Relaxed crystal structures

ZnHfO3 (R-3c), relaxed in r2SCAN:
{"group": "R-3c", "cell": {"a": 5.321, "c": 14.444}, "sites": [["Zn", "6a", 0, 0, 0.25], ["Hf", "6b", 0, 0, 0], ["O", "18e", 0.3599, 0, 0.25]]}

ZnHfO3 (R-3), relaxed in r2SCAN:
{"group": "R-3", "cell": {"a": 5.334, "c": 14.039}, "sites": [["Zn", "6c", 0, 0, 0.3622], ["Hf", "6c", 0, 0, 0.1458], ["O", "18f", 0.3055, 0.0058, 0.2479]]}
